Relaxed surfaces of BaRaO2 (R-3m)

Miller indices refer to the conventional cell with roughly a = 4.0 Å, c = 19.6 Å. A slab's termination, or an adsorbate's site, needn't be the most stable one. Unless it was free, the lattice is the bulk crystal's, which may come from another functional.

A (10-14) slab (6 Ba, 12 O and 6 Ra atoms), relaxed in r2SCAN:
24
Lattice="3.9845 0 0 0 7.9744 0 0 0 30.0713" pbc="T T F"
Ra 1.992 1.976 7.94
Ba 1.992 5.984 8.057
O 0 4.029 8.175
O 0 7.937 8.193
O 1.992 1.952 10.626
O 1.992 6.029 10.654
Ba 0 0.011 10.765
Ra 0 3.961 10.799
Ra 1.992 5.99 13.602
O 0 0.04 13.694
Ba 1.992 1.989 13.66
O 0 3.935 13.764
O 1.992 2.038 16.307
Ba 0 3.984 16.411
O 1.992 5.933 16.377
Ra 0 7.957 16.469
Ra 1.992 2.011 19.272
Ba 1.992 5.962 19.306
O 0 4.021 19.446
O 0 7.918 19.417
O 1.992 1.943 21.897
O 1.992 6.01 21.878
Ba 0 7.963 22.014
Ra 0 3.997 22.132
